Relaxed structures from a DFT study of interstitial Co in ScAl7N8 (Cm)

They can include metastable forms and reference structures, such as a clean host or a free molecule. Learned potentials proposed many of the starting structures, and made any amorphous part.

A periodic cell (Al28CoN32Sc4, charge +3), relaxed in r2SCAN:
65
Lattice="-5.0116 6.3218 5.4805 5.0116 6.3218 -5.4805 -5.0257 6.3218 -5.484" pbc="T T T"
Sc -0.008 12.605 -10.926
Al 0.09 11.101 -8.167
N -0.711 9.479 -7.484
N -0.522 12.638 -7.297
Al -2.42 12.655 -7.291
Al -2.674 9.479 -7.084
N -2.947 6.325 -5.465
Al -0.007 6.361 -5.459
N 1.944 6.424 -5.513
Sc -0.008 9.479 -5.497
N 2.07 9.479 -5.489
N -2.947 12.634 -5.465
Al -0.006 12.597 -5.458
Al -4.901 15.8 -5.52
N -2.999 15.801 -5.466
Al -5.028 9.48 -5.399
Sc -5.02 12.674 -5.444
N -3.086 9.479 -5.329
N -0.594 7.835 -4.481
Al -2.474 7.879 -4.468
Al 2.558 7.944 -4.526
N -5.596 7.961 -4.48
N -5.597 10.998 -4.479
Al -2.475 11.08 -4.469
N -0.595 11.123 -4.481
Al -2.421 14.206 -4.543
N -5.697 14.401 -4.435
N -5.696 17.2 -4.435
N -3.048 4.713 -2.742
Al 0.036 4.743 -2.718
N 2.01 4.685 -2.749
Al -4.97 7.918 -2.713
N -3.058 7.905 -2.656
Al 0.056 7.88 -2.732
N 1.956 7.874 -2.722
Al -4.97 11.04 -2.714
N -3.058 11.051 -2.657
Al 0.056 11.078 -2.733
Al -4.922 14.178 -2.687
N -3.049 14.244 -2.741
Al -2.471 6.291 -1.852
N -0.574 6.307 -1.906
Al -7.502 9.479 -1.855
N -5.624 9.479 -1.933
Al -2.473 12.665 -1.851
N -0.576 12.65 -1.906
Al -2.401 3.157 -1.819
N -0.471 3.156 -1.8
Al -2.386 9.478 -1.806
N -0.489 9.479 -1.81
Al -7.433 12.625 -1.811
N -5.536 12.642 -1.816
N -3.067 6.211 -0.034
Sc -5.02 9.479 -0.005
N -2.889 9.479 0.118
Al -2.625 7.713 0.849
Al -2.623 11.244 0.849
Al -7.433 11.074 0.936
Al -2.455 4.691 0.955
N -5.541 7.793 0.991
N -5.542 11.166 0.992
Co -1.739 9.479 1.849
N -3.002 7.952 2.731
N -3.056 4.762 2.759
Al -4.977 7.892 2.762

A periodic cell (Al28CoN32Sc4, charge +1, atomic moments summing to 2 μB), relaxed in r2SCAN:
65
Lattice="-5.0116 6.3218 5.4805 5.0116 6.3218 -5.4805 -5.0257 6.3218 -5.484" pbc="T T T"
Al 0.072 11.104 -8.2
N -0.631 9.493 -7.376
Al -2.43 12.666 -7.318
N -0.525 12.662 -7.317
Al -2.621 9.493 -7.18
N -2.919 6.337 -5.489
Sc -4.991 6.351 -5.502
Al -0.011 6.357 -5.472
N 1.936 6.408 -5.514
Sc 0.024 9.493 -5.469
N 2.095 9.493 -5.495
Sc -4.991 12.636 -5.502
Al -0.011 12.629 -5.472
N -2.919 12.651 -5.49
Al -4.93 15.815 -5.529
N -3.012 15.815 -5.484
Al -5.028 9.494 -5.434
N -3.083 9.494 -5.395
Al -2.446 14.221 -4.555
N -0.595 7.832 -4.493
Al -2.467 7.897 -4.515
Al 2.556 7.943 -4.542
N -5.608 7.995 -4.492
N -5.608 10.992 -4.492
Al -2.467 11.091 -4.515
N -0.595 11.155 -4.493
N -5.603 14.287 -4.531
N -5.603 17.344 -4.532
Co -6.558 15.815 -3.666
N -3.057 4.731 -2.749
Al 0.032 4.77 -2.742
N 1.955 4.771 -2.731
Al -4.978 7.934 -2.739
N -3.072 7.922 -2.711
Al 0.038 7.891 -2.744
N 1.944 7.9 -2.735
Al -4.979 11.052 -2.739
N -3.072 11.065 -2.711
Al 0.038 11.095 -2.745
Al -4.939 14.204 -2.72
N -3.057 14.256 -2.748
N -5.636 9.493 -1.952
Al -2.495 6.32 -1.864
N -0.617 6.328 -1.946
Al -7.513 9.494 -1.866
Al -2.495 12.667 -1.864
N -0.617 12.658 -1.946
Al -2.419 3.172 -1.836
N -0.494 3.171 -1.826
Al -2.42 9.494 -1.831
N -0.509 9.493 -1.843
Al -7.442 12.643 -1.837
N -5.536 12.646 -1.837
N -3.076 6.257 -0.033
Sc -5.014 9.493 -0.021
N -2.926 9.494 0.014
Al -2.456 4.721 0.939
Al -2.563 7.779 0.856
Al -7.457 11.088 0.925
Al -2.563 11.208 0.857
N -5.57 7.817 0.974
N -5.57 11.17 0.973
N -3.068 4.766 2.746
Al -4.979 7.895 2.739
N -3.056 7.895 2.749

A periodic cell (Al28CoN32Sc4, charge -1), relaxed in r2SCAN:
65
Lattice="-5.0116 6.3218 5.4805 5.0116 6.3218 -5.4805 -5.0257 6.3218 -5.484" pbc="T T T"
Al 0.028 11.066 -8.259
N -0.608 9.498 -7.487
Al -2.464 9.583 -7.432
Al -2.457 12.646 -7.297
N -0.546 12.627 -7.291
Al -2.533 15.78 -7.308
Co -3.309 7.891 -6.31
Al -5.005 9.395 -5.476
Sc -0.129 9.459 -5.499
N 1.96 9.459 -5.495
N -2.981 9.621 -5.482
N -2.968 12.655 -5.477
Al -5.005 15.816 -5.459
N -3.057 15.764 -5.461
Al 2.454 7.902 -4.53
N -5.643 10.914 -4.507
Al -2.466 11.106 -4.528
N -0.588 11.153 -4.492
Al -2.477 14.197 -4.528
N -5.607 14.298 -4.533
N -5.608 17.321 -4.527
Al -2.421 7.795 -4.393
N -0.563 7.767 -4.448
N -5.743 7.998 -4.427
N 1.921 4.801 -2.769
Al -4.997 10.997 -2.759
Al -5.007 14.23 -2.768
N -3.094 4.717 -2.724
Al 0.005 4.747 -2.733
Al -5.042 7.908 -2.725
N -3.117 7.894 -2.667
Al 0.031 7.868 -2.697
N 1.911 7.875 -2.691
N -3.106 11.027 -2.732
Al 0.001 11.066 -2.731
N -3.111 14.223 -2.734
N -0.714 12.593 -1.965
N -0.65 6.307 -1.927
N -5.663 9.474 -1.909
Al -7.413 12.526 -1.892
N -5.522 12.61 -1.867
Al -2.498 3.144 -1.822
N -0.602 3.184 -1.844
Al -2.529 6.287 -1.823
Al -2.451 9.481 -1.829
N -0.541 9.466 -1.828
Al -2.564 12.628 -1.843
Sc 0.041 0.106 -0.047
Al -4.993 6.313 0.04
N -3.046 6.292 0.01
Sc -0.013 6.272 0.005
Sc -5.007 9.448 0.02
N -2.938 9.489 -0.018
N -7.857 12.497 0.01
Al -5.036 12.605 0.019
N -3.095 12.636 0
Al -2.501 4.676 0.92
Al -2.458 7.904 0.898
Al -2.459 11.076 0.903
N -5.61 7.79 1.013
Al -7.478 11.007 0.954
N -5.596 11.109 0.993
N -3.056 7.894 2.643
N -3.099 4.698 2.732
Al -4.994 7.858 2.808

A periodic cell (Al28CoN32Sc4, charge -3), relaxed in r2SCAN:
65
Lattice="-5.0116 6.3218 5.4805 5.0116 6.3218 -5.4805 -5.0257 6.3218 -5.484" pbc="T T T"
Al 0.032 11.102 -8.282
N -0.517 9.509 -7.556
Al -2.387 9.594 -7.39
Al 2.393 9.499 -7.329
N -0.518 12.646 -7.261
Al -2.425 12.662 -7.281
Co -3.421 8.1 -6.286
Sc -4.957 6.495 -5.526
Sc -0.214 9.469 -5.502
N 1.958 9.468 -5.488
Sc -4.991 12.536 -5.478
N -2.914 12.647 -5.455
Al -4.974 15.827 -5.459
N -2.319 9.604 -5.411
N -3.022 15.788 -5.444
N -5.548 14.274 -4.587
Al 2.332 7.881 -4.51
N -5.631 10.851 -4.529
Al -2.308 11.141 -4.488
Al -2.428 14.208 -4.503
N -5.596 17.314 -4.541
N -0.471 7.733 -4.411
N -5.903 7.908 -4.357
Al -2.364 7.891 -4.441
N -0.432 11.233 -4.436
N -3.118 4.788 -2.757
N 1.952 4.816 -2.752
Al -4.989 10.987 -2.782
Al -5.006 14.222 -2.799
Al 0.006 4.735 -2.731
Al -5.03 7.914 -2.749
N -3.083 7.918 -2.68
Al 0.041 7.872 -2.664
N -3.096 11.029 -2.747
Al 0.056 11.104 -2.687
N -3.127 14.207 -2.748
N 1.899 7.894 -2.621
N -0.791 3.252 -1.951
N -0.629 6.305 -1.911
N -5.632 9.474 -1.9
Al -7.417 12.642 -1.851
N -5.514 12.609 -1.894
N -0.749 12.577 -1.94
Al -2.506 6.311 -1.837
Al -7.511 9.481 -1.811
Al -2.431 9.5 -1.834
N -0.523 9.484 -1.824
Al -2.575 12.63 -1.832
Al -0.187 2.924 -0.101
N -2.988 6.313 0.002
Sc -4.975 9.447 0.04
N -2.908 9.494 -0.019
N -7.765 12.573 0.021
Al -5.062 12.6 0.005
N -3.136 12.608 -0.011
Al -4.922 6.355 0.07
Al -2.505 4.672 0.93
Al -2.398 7.914 0.89
Al -2.437 11.092 0.903
Al -7.451 11.053 0.954
N -5.571 11.105 0.988
N -5.561 7.814 1.058
N -2.947 7.908 2.628
N -3.047 4.74 2.781
Al -4.95 7.906 2.95

A periodic cell (Al28CoN32Sc4, charge -2, atomic moments summing to 0.7 μB), relaxed in r2SCAN:
65
Lattice="-5.0116 6.3218 5.4805 5.0116 6.3218 -5.4805 -5.0257 6.3218 -5.484" pbc="T T T"
Al 0.043 11.097 -8.274
N -0.527 9.507 -7.543
Al -2.385 9.607 -7.418
Al 2.427 9.495 -7.322
N -0.52 12.641 -7.266
Al -2.429 12.659 -7.283
Co -3.377 8.097 -6.29
Sc -4.974 6.483 -5.515
Sc -0.224 9.485 -5.493
N 1.949 9.467 -5.492
Sc -5.005 12.559 -5.474
N -2.929 12.648 -5.46
Al -4.981 15.825 -5.457
N -2.429 9.585 -5.416
N -3.029 15.786 -5.449
N -5.568 14.285 -4.561
Al 2.364 7.894 -4.512
N -5.618 10.86 -4.53
Al -2.343 11.139 -4.49
Al -2.44 14.209 -4.515
N -5.591 17.326 -4.537
N -0.478 7.736 -4.424
N -5.858 7.941 -4.37
Al -2.356 7.861 -4.421
N -0.468 11.227 -4.44
N -3.1 4.773 -2.75
N 1.944 4.815 -2.758
Al -4.981 10.991 -2.775
Al -4.988 14.225 -2.789
Al 0.005 4.75 -2.735
Al -5.028 7.913 -2.734
N -3.088 7.912 -2.68
Al 0.047 7.874 -2.671
N -3.087 11.035 -2.735
Al 0.056 11.095 -2.693
N -3.108 14.213 -2.744
N 1.909 7.89 -2.639
N -0.731 3.235 -1.922
N -0.629 6.311 -1.912
N -5.632 9.477 -1.9
Al -7.402 12.604 -1.862
N -5.506 12.613 -1.883
N -0.711 12.595 -1.941
Al -2.506 6.309 -1.829
Al -7.512 9.474 -1.814
Al -2.43 9.494 -1.829
N -0.522 9.482 -1.824
Al -2.551 12.634 -1.835
Al -0.162 2.954 -0.073
N -2.995 6.308 0.009
Sc -4.981 9.457 0.033
N -2.911 9.493 -0.01
N -7.82 12.569 0.006
Al -5.023 12.602 0.006
N -3.103 12.62 -0.009
Al -4.932 6.349 0.062
Al -2.5 4.67 0.926
Al -2.419 7.91 0.903
Al -7.461 11.05 0.947
Al -2.435 11.09 0.904
N -5.573 7.814 1.042
N -5.582 11.119 0.985
N -2.996 7.884 2.653
N -3.048 4.728 2.768
Al -4.971 7.9 2.89

A periodic cell (Al28CoN32Sc4, atomic moments summing to 1 μB), relaxed in r2SCAN:
65
Lattice="-5.0116 6.3218 5.4805 5.0116 6.3218 -5.4805 -5.0257 6.3218 -5.484" pbc="T T T"
Al 0.042 11.069 -8.257
N -0.584 9.496 -7.481
Al -2.416 9.588 -7.487
Al -2.451 12.645 -7.306
N -0.541 12.624 -7.302
Al -2.528 15.778 -7.314
Co -3.367 8.022 -6.297
Sc -0.082 9.456 -5.499
N 1.997 9.461 -5.492
N -2.962 12.644 -5.486
Al -5.005 15.799 -5.462
N -3.056 15.773 -5.467
N -3.064 9.611 -5.433
N -0.537 7.765 -4.455
Al 2.48 7.9 -4.527
N -5.667 10.954 -4.482
Al -2.47 11.109 -4.515
N -0.591 11.137 -4.498
Al -2.481 14.197 -4.54
N -5.618 14.295 -4.519
N -5.611 17.299 -4.522
Al -2.374 7.758 -4.38
N -5.704 7.988 -4.443
N 1.924 4.794 -2.777
Al -4.993 14.221 -2.766
N -3.084 4.722 -2.736
Al 0.004 4.746 -2.739
Al -5.024 7.905 -2.725
N -3.101 7.88 -2.676
Al 0.042 7.864 -2.692
N 1.923 7.875 -2.7
Al -4.997 11.007 -2.745
N -3.105 11.023 -2.724
Al 0.004 11.052 -2.734
N -3.101 14.221 -2.74
N -0.702 12.588 -1.973
N -0.643 6.303 -1.925
N -5.657 9.47 -1.92
Al -7.412 12.539 -1.874
Al -2.557 12.625 -1.854
Al -2.49 3.145 -1.835
N -0.587 3.169 -1.846
Al -2.523 6.282 -1.812
Al -2.452 9.47 -1.822
N -0.542 9.459 -1.826
N -5.526 12.618 -1.844
Al -0.069 3.136 0.036
Al -5.002 6.307 0.029
N -3.058 6.289 0.014
Sc -0.007 6.283 0.007
Sc -5.02 9.453 0.011
N -2.949 9.474 -0.004
N -7.929 12.547 -0.002
Al -4.991 12.606 0.018
N -3.06 12.635 -0.004
Al -2.515 4.694 0.936
Al -2.47 7.885 0.901
Al -7.487 11.021 0.94
Al -2.463 11.064 0.899
N -5.616 7.788 0.994
N -5.607 11.127 0.982
N -3.073 7.849 2.677
N -3.1 4.708 2.751
Al -5.024 7.846 2.773
Sc -5.042 6.371 5.436

A periodic cell (Al28CoN32Sc4, charge +2, atomic moments summing to 1 μB), relaxed in r2SCAN:
65
Lattice="-5.0116 6.3218 5.4805 5.0116 6.3218 -5.4805 -5.0257 6.3218 -5.484" pbc="T T T"
Al 0.083 11.11 -8.194
N -0.693 9.479 -7.494
N -0.526 12.641 -7.295
Al -2.429 12.654 -7.288
Al -2.674 9.478 -7.139
Sc -4.998 6.326 -5.471
N -2.928 6.324 -5.458
Al -0.012 6.352 -5.454
N 1.935 6.417 -5.502
Sc -0.015 9.479 -5.517
N 2.062 9.479 -5.487
Sc -4.999 12.634 -5.47
N -2.929 12.633 -5.459
Al -0.012 12.605 -5.454
Al -4.922 15.801 -5.502
N -3.012 15.801 -5.457
Al -5.024 9.479 -5.403
N -3.077 9.479 -5.358
N -0.589 7.839 -4.482
Al -2.467 7.883 -4.477
Al 2.549 7.946 -4.521
N -5.607 7.978 -4.469
N -5.607 10.981 -4.469
Al -2.468 11.075 -4.477
N -0.589 11.118 -4.483
Al -2.434 14.21 -4.538
N -5.635 14.309 -4.48
N -5.634 17.294 -4.481
N -3.051 4.716 -2.731
N 1.963 4.74 -2.718
Al 0.028 4.757 -2.72
Al -4.978 7.922 -2.709
N -3.066 7.915 -2.665
Al 0.049 7.884 -2.728
N 1.952 7.884 -2.712
Al -4.978 11.036 -2.709
N -3.066 11.043 -2.665
Al 0.049 11.073 -2.729
Al -4.929 14.17 -2.713
N -3.051 14.242 -2.731
N -0.604 6.318 -1.92
N -5.623 9.479 -1.91
N -0.604 12.639 -1.92
Al -2.408 3.157 -1.817
N -0.481 3.156 -1.8
Al -2.487 6.301 -1.844
Al -7.505 9.479 -1.836
Al -2.387 9.479 -1.794
N -0.493 9.479 -1.811
Al -7.441 12.625 -1.807
N -5.537 12.638 -1.814
Al -2.488 12.656 -1.844
N -3.077 6.22 -0.021
Sc -4.984 9.479 0.014
N -2.859 9.479 0.121
Al -2.576 7.705 0.888
Al -7.446 11.07 0.943
Al -2.575 11.254 0.887
Al -2.463 4.69 0.96
N -5.557 7.8 0.99
N -5.557 11.157 0.991
Co -1.673 9.48 1.813
N -3.059 4.752 2.769
Al -4.984 7.878 2.76
N -3.049 7.894 2.763

A periodic cell (Al28CoN32Sc4, charge +2, atomic moments summing to 2.9 μB), relaxed in r2SCAN:
65
Lattice="-5.0116 6.3218 5.4805 5.0116 6.3218 -5.4805 -5.0257 6.3218 -5.484" pbc="T T T"
Al 0.099 11.116 -8.166
N -0.648 9.479 -7.414
N -0.529 12.648 -7.294
Al -2.435 12.654 -7.293
Al -2.681 9.479 -7.133
Sc -5.001 6.326 -5.469
N -2.933 6.323 -5.464
Al -0.013 6.349 -5.452
N 1.939 6.406 -5.501
Sc 0.008 9.479 -5.464
N 2.08 9.479 -5.481
Sc -5.001 12.632 -5.47
N -2.934 12.635 -5.465
Al -0.014 12.608 -5.452
Al -4.896 15.801 -5.532
N -2.993 15.8 -5.467
Al -5.032 9.479 -5.402
N -3.083 9.479 -5.355
N -0.596 7.824 -4.475
Al -2.47 7.881 -4.483
Al 2.553 7.937 -4.521
N -5.608 7.974 -4.471
N -5.608 10.984 -4.471
Al -2.47 11.077 -4.483
N -0.596 11.133 -4.475
Al -2.434 14.204 -4.536
N -5.619 14.317 -4.483
N -5.619 17.284 -4.483
Co -6.593 15.801 -3.642
N -3.042 4.718 -2.728
N 1.959 4.739 -2.72
Al 0.025 4.757 -2.718
Al -4.976 7.921 -2.716
N -3.069 7.907 -2.677
Al 0.043 7.879 -2.727
N 1.946 7.882 -2.715
Al -4.976 11.037 -2.716
N -3.069 11.05 -2.677
Al 0.043 11.079 -2.727
Al -4.913 14.163 -2.685
N -3.042 14.24 -2.728
N -0.604 6.317 -1.916
Al -7.505 9.479 -1.854
N -5.631 9.479 -1.934
N -0.603 12.641 -1.916
Al -2.406 3.157 -1.813
N -0.48 3.157 -1.799
Al -2.484 6.306 -1.843
Al -2.414 9.479 -1.807
N -0.506 9.479 -1.818
Al -7.446 12.626 -1.812
N -5.541 12.632 -1.813
Al -2.483 12.652 -1.844
N -3.073 6.229 -0.02
Sc -5.029 9.479 -0.003
N -2.924 9.479 0.066
Al -2.609 7.742 0.87
Al -7.446 11.075 0.944
Al -2.609 11.215 0.87
Al -2.459 4.699 0.959
N -5.559 7.797 0.994
N -5.559 11.161 0.995
N -3.065 4.754 2.765
Al -4.986 7.879 2.762
N -3.052 7.898 2.761

A periodic cell (Al28CoN32Sc4, charge +1, atomic moments summing to 2 μB), relaxed in r2SCAN:
65
Lattice="-5.0116 6.3218 5.4805 5.0116 6.3218 -5.4805 -5.0257 6.3218 -5.484" pbc="T T T"
Al 0.04 11.027 -8.177
N -0.646 9.468 -7.378
Al -2.6 9.57 -7.348
Al -2.43 12.639 -7.275
N -0.519 12.616 -7.264
Al -2.508 15.757 -7.293
Co -1.473 7.867 -6.346
Sc -5.003 6.292 -5.451
N -2.918 6.321 -5.469
N 2.157 9.449 -5.468
Sc -5.005 12.621 -5.459
N -2.937 12.627 -5.457
Al 0.103 6.266 -5.402
N 2.016 6.31 -5.444
Al -4.99 9.455 -5.425
N -3.029 9.458 -5.434
Sc 0.108 9.522 -5.42
Al -4.969 15.785 -5.431
N -3.019 15.787 -5.439
N -0.596 7.806 -4.461
Al 2.596 7.889 -4.503
N -5.56 7.959 -4.452
N -5.571 10.946 -4.463
Al -2.454 11.061 -4.51
N -0.585 11.148 -4.46
Al -2.444 14.189 -4.517
N -5.583 14.3 -4.475
N -5.584 17.267 -4.455
Al -2.543 7.886 -4.363
Al -4.926 14.225 -2.751
N -3.06 4.704 -2.691
Al 0.026 4.76 -2.71
N 1.929 4.793 -2.727
Al -4.996 7.893 -2.676
Al 0.043 7.866 -2.7
N 1.953 7.863 -2.705
Al -4.954 10.999 -2.71
N -3.05 11.021 -2.688
Al 0.01 11.04 -2.708
N -3.044 14.218 -2.701
N -3.097 7.893 -2.612
N -0.625 6.31 -1.911
N -5.643 9.459 -1.905
Al -7.527 12.482 -1.882
N -0.593 12.618 -1.905
Al -2.389 3.136 -1.813
N -0.472 3.143 -1.803
Al -2.501 6.288 -1.78
Al -2.423 9.468 -1.761
N -0.515 9.455 -1.789
N -5.531 12.584 -1.826
Al -2.48 12.621 -1.821
Sc -5.006 9.463 0.03
Al -4.968 6.305 0.066
N -3.011 6.287 0.066
N -2.931 9.468 0.053
Al -2.415 4.693 0.958
N -5.575 7.791 1.02
Al -2.436 7.894 0.971
Al -2.435 11.038 0.963
Al -7.457 11.054 0.971
N -5.584 11.138 1.019
N -3.096 4.658 2.74
Al -4.963 7.858 2.775
N -3.039 7.855 2.796

A periodic cell (Al28CoN32Sc4, atomic moments summing to 1 μB), relaxed in r2SCAN:
65
Lattice="-5.0116 6.3218 5.4805 5.0116 6.3218 -5.4805 -5.0257 6.3218 -5.484" pbc="T T T"
Al 0.043 11.075 -8.285
Al -2.319 9.481 -7.507
N -0.479 9.467 -7.548
Al 2.424 9.456 -7.374
Al -2.446 12.61 -7.296
N -0.542 12.609 -7.296
Al -2.54 15.786 -7.287
Co -4.137 9.315 -6.265
N -2.915 6.318 -5.464
Sc -5.006 6.458 -5.479
N -2.456 9.445 -5.497
Sc -0.166 9.452 -5.505
Sc -5.012 12.487 -5.463
N -2.922 12.586 -5.468
Al -4.998 15.787 -5.47
N 2.087 9.464 -5.449
N -3.054 15.779 -5.447
N -5.585 14.248 -4.564
Al -2.486 14.181 -4.55
N -5.579 17.331 -4.569
Al -2.364 7.839 -4.513
Al -2.378 11.056 -4.525
N -0.464 7.736 -4.438
Al 2.294 7.773 -4.444
N -0.472 11.171 -4.447
N -5.889 7.885 -4.33
N -5.899 11.062 -4.331
N -3.09 4.733 -2.752
N 1.981 4.759 -2.795
N -3.105 7.887 -2.755
N -3.111 11.025 -2.761
Al -4.975 14.175 -2.799
N -3.096 14.182 -2.754
Al 0.035 4.733 -2.728
Al -5.031 7.898 -2.705
Al -5.036 11.03 -2.706
Al -0.01 11.058 -2.653
Al -0.003 7.846 -2.648
N 1.867 7.858 -2.613
N -0.663 3.12 -1.854
N -0.653 6.267 -1.898
N -5.661 9.465 -1.903
Al -2.477 9.458 -1.85
N -0.665 12.629 -1.911
Al -2.531 6.295 -1.845
N -0.579 9.453 -1.819
Al -7.455 12.638 -1.811
N -5.55 12.638 -1.809
Al -2.539 12.617 -1.85
Al -5.016 6.329 0.014
N -3.105 6.347 -0.025
Sc -5.01 9.457 0.021
N -2.937 9.464 -0.02
Al -5.012 12.58 0.023
N -3.101 12.58 -0.025
Al -0.948 3.158 0.255
Al -2.441 7.882 0.881
Al -2.435 11.046 0.878
Al -7.491 11.053 0.933
Al -2.731 4.833 1.038
N -5.624 7.794 0.988
N -5.615 11.112 1.002
Al -4.988 7.833 2.733
N -3.031 7.851 2.69
N -3.151 4.746 2.867

A periodic cell (Al28CoN32Sc4, charge -1), relaxed in r2SCAN:
65
Lattice="-5.0116 6.3218 5.4805 5.0116 6.3218 -5.4805 -5.0257 6.3218 -5.484" pbc="T T T"
Al 0.011 11.059 -8.285
Al -2.415 9.37 -7.738
N -0.583 9.439 -7.564
Al -2.411 12.711 -7.34
N -0.518 12.656 -7.35
Co -3.254 10.805 -6.478
N -2.957 6.344 -5.502
Al 0.013 6.331 -5.465
N 1.959 6.364 -5.496
Al -4.997 9.545 -5.465
Sc -0.171 9.513 -5.545
N 1.94 9.492 -5.506
Al -5.003 15.783 -5.494
N -3.054 15.829 -5.484
N -2.887 12.711 -5.443
N -3.048 9.503 -5.116
Al 2.497 7.955 -4.559
N -5.595 14.256 -4.581
N -5.603 17.307 -4.571
N -0.587 7.817 -4.515
Al -2.471 7.883 -4.497
N -5.658 8.03 -4.514
N -5.722 10.974 -4.455
N -0.55 11.198 -4.462
Al -2.468 14.255 -4.549
Al -2.419 11.146 -4.395
N 1.96 4.814 -2.902
N -3.11 4.731 -2.766
Al -4.999 7.947 -2.767
Al 0.007 7.893 -2.753
Al -4.965 14.182 -2.825
N -3.087 14.238 -2.753
Al 0.014 4.761 -2.696
N -3.109 7.904 -2.706
N 1.917 7.917 -2.731
Al -5.023 11.051 -2.743
Al 0.039 11.089 -2.717
N -3.109 11.1 -2.649
N -0.702 6.357 -1.997
N -0.621 3.116 -1.858
Al -2.553 6.31 -1.867
N -5.656 9.484 -1.933
Al -2.457 9.484 -1.856
N -0.545 9.491 -1.855
N -0.635 12.655 -1.944
Al -2.513 3.163 -1.839
Al -7.537 9.494 -1.847
Al -7.462 12.629 -1.849
N -5.559 12.652 -1.835
Al -2.517 12.687 -1.835
Sc 0.05 6.189 -0.099
Sc -0.003 0.051 -0.016
Al -5.017 6.342 0.001
N -3.085 6.292 -0.039
Sc -5.005 9.508 -0.004
N -2.931 9.47 -0.032
Al -2.446 7.844 0.821
Al -2.456 11.087 0.838
Al -2.547 4.721 0.93
Al -7.488 11.09 0.921
N -5.6 7.842 0.959
N -5.612 11.167 0.984
N -3.086 7.783 2.618
Al -5.008 7.889 2.719
N -3.091 4.75 2.771

A periodic cell (Al28CoN32Sc4, charge -2, atomic moments summing to 0.4 μB), relaxed in r2SCAN:
65
Lattice="-5.0116 6.3218 5.4805 5.0116 6.3218 -5.4805 -5.0257 6.3218 -5.484" pbc="T T T"
Al 0.009 11.06 -8.191
N -0.599 9.495 -7.353
Al -2.497 9.499 -7.277
Al -2.39 12.658 -7.307
N -0.484 12.668 -7.28
Co -4.079 16.128 -6.227
N -2.771 6.397 -5.475
N 1.908 6.376 -5.529
Al -4.946 9.49 -5.472
N 2.145 9.494 -5.515
N -2.829 12.664 -5.471
Sc -4.931 12.887 -5.496
Sc -4.889 18.68 -5.51
Al -0.005 6.402 -5.436
N -2.995 9.513 -5.437
Sc 0.075 9.505 -5.42
N -5.497 7.925 -4.608
Al 2.666 7.877 -4.65
N -5.513 11.06 -4.602
Al -2.325 14.212 -4.556
Al -2.4 7.934 -4.522
Al -2.417 11.097 -4.532
N -0.521 7.879 -4.406
N -0.539 11.156 -4.439
N -5.888 14.242 -4.315
N -5.948 17.421 -4.274
N 2.088 7.828 -2.859
N -3.072 4.749 -2.773
Al -4.939 7.879 -2.834
Al -4.95 11.111 -2.823
N -3.076 11.107 -2.76
N -3.077 14.265 -2.785
Al 0.01 4.797 -2.654
N -3.064 7.908 -2.75
Al -5.001 14.261 -2.71
N 1.875 4.769 -2.591
Al 0.138 7.959 -2.605
Al 0.089 11.103 -2.642
N -5.463 9.494 -2.108
Al -7.324 9.431 -2.034
Al -2.433 3.183 -1.871
Al -2.495 6.347 -1.858
N -0.629 6.367 -1.904
Al -2.553 9.511 -1.886
N -0.687 9.527 -1.853
Al -2.511 12.667 -1.853
N -0.651 12.674 -1.906
N -0.54 3.184 -1.824
Al -7.402 12.646 -1.821
N -5.501 12.653 -1.82
N -7.358 9.462 -0.064
Al -4.97 6.293 0.037
N -3.063 6.292 -0.03
Sc -5.192 9.504 -0.043
N -2.912 9.497 0.028
Al -0.874 9.512 0.249
Al -2.363 4.763 0.863
Al -7.418 11.09 0.879
N -5.422 7.776 1.047
Al -2.708 7.828 1.028
N -5.45 11.226 1.04
Al -2.745 11.179 1.034
N -2.94 4.789 2.663
Al -4.983 7.897 2.836
N -3.112 7.9 2.871

A periodic cell (Al28CoN32Sc4, charge -1), relaxed in r2SCAN:
65
Lattice="-5.0116 6.3218 5.4805 5.0116 6.3218 -5.4805 -5.0257 6.3218 -5.484" pbc="T T T"
Al 0.018 11.059 -8.192
N -0.601 9.493 -7.368
Al -2.495 9.501 -7.285
Al -2.4 12.667 -7.3
N -0.496 12.668 -7.29
Co -4.072 16.189 -6.24
N -2.818 6.365 -5.474
Al 0.028 6.389 -5.45
N 1.937 6.373 -5.51
Al -4.954 9.475 -5.471
N 2.131 9.489 -5.501
N -2.871 12.694 -5.47
Sc -4.962 12.801 -5.461
Sc -4.912 18.719 -5.518
N -3.005 9.515 -5.445
Sc 0.058 9.512 -5.441
N -5.519 7.916 -4.59
Al 2.639 7.89 -4.611
N -5.532 11.028 -4.58
Al -2.424 7.926 -4.542
N -0.548 7.865 -4.461
Al -2.432 11.107 -4.54
N -0.556 11.166 -4.459
Al -2.338 14.236 -4.539
N -5.869 14.205 -4.326
N -5.874 17.377 -4.313
N -3.064 4.756 -2.759
Al -4.93 7.878 -2.821
N -3.051 7.907 -2.754
N 2.03 7.866 -2.803
Al -4.944 11.101 -2.805
N -3.067 11.105 -2.756
N -3.075 14.268 -2.771
Al 0.032 4.798 -2.652
Al 0.086 7.934 -2.697
Al 0.076 11.112 -2.678
Al -4.995 14.256 -2.71
N 1.901 4.779 -2.61
N -5.463 9.485 -2.088
Al -7.317 9.465 -2.014
Al -2.432 3.185 -1.856
N -0.61 6.377 -1.894
Al -2.536 9.509 -1.896
N -0.642 9.504 -1.854
Al -2.506 12.671 -1.851
N -0.645 12.676 -1.92
N -0.536 3.189 -1.823
Al -2.488 6.348 -1.848
N -5.5 12.648 -1.815
Al -7.403 12.652 -1.821
Al -4.974 6.301 0.024
N -3.065 6.291 -0.029
N -7.392 9.51 -0.031
Sc -5.162 9.514 -0.033
N -2.884 9.49 0.022
Al -0.858 9.461 0.229
Al -2.387 4.757 0.874
Al -7.364 11.117 0.932
N -5.435 7.789 1.03
Al -2.697 7.815 1.031
N -5.44 11.233 1.045
Al -2.687 11.169 1.028
N -2.958 4.8 2.674
Al -4.983 7.904 2.825
N -3.111 7.902 2.866
